Relaxed surfaces of Ba5Cu4Pd4 (Pmma)

Miller indices refer to the conventional cell with roughly a = 4.4 Å, b = 4.5 Å, c = 34.4 Å. A slab's termination, or an adsorbate's site, needn't be the most stable one. Unless it was free, the lattice is the bulk crystal's, which may come from another functional.

A (001) slab (10 Ba, 8 Cu and 8 Pd atoms), relaxed in r2SCAN+rVV10 with the first 18 atoms held:
26
Lattice="4.4292 0 0 0 4.4474 0 0 0 47.5591" pbc="T T F"
Pd 1.107 0 12.723
Cu 3.322 0 13.973
Ba 1.107 2.224 15.227
Pd 3.322 0 16.509
Cu 1.107 0 17.779
Ba 3.322 2.224 18.921
Cu 1.107 0 20.233
Cu 3.322 0 21.414
Ba 1.107 2.224 22.726
Cu 3.322 0 23.868
Pd 1.107 0 25.138
Ba 3.322 2.224 26.421
Cu 1.107 0 27.675
Pd 3.322 0 28.924
Ba 1.107 2.224 30.171
Cu 3.322 0 31.44
Pd 1.107 0 32.761
Ba 3.322 2.224 33.748
Ba 1.107 2.224 7.814
Pd 3.322 0 8.973
Cu 1.107 0 10.198
Ba 3.322 2.224 11.478
Ba 1.107 0 36.35
Pd 3.322 2.224 37.14
Pd 1.107 2.224 38.772
Ba 3.322 0 39.742
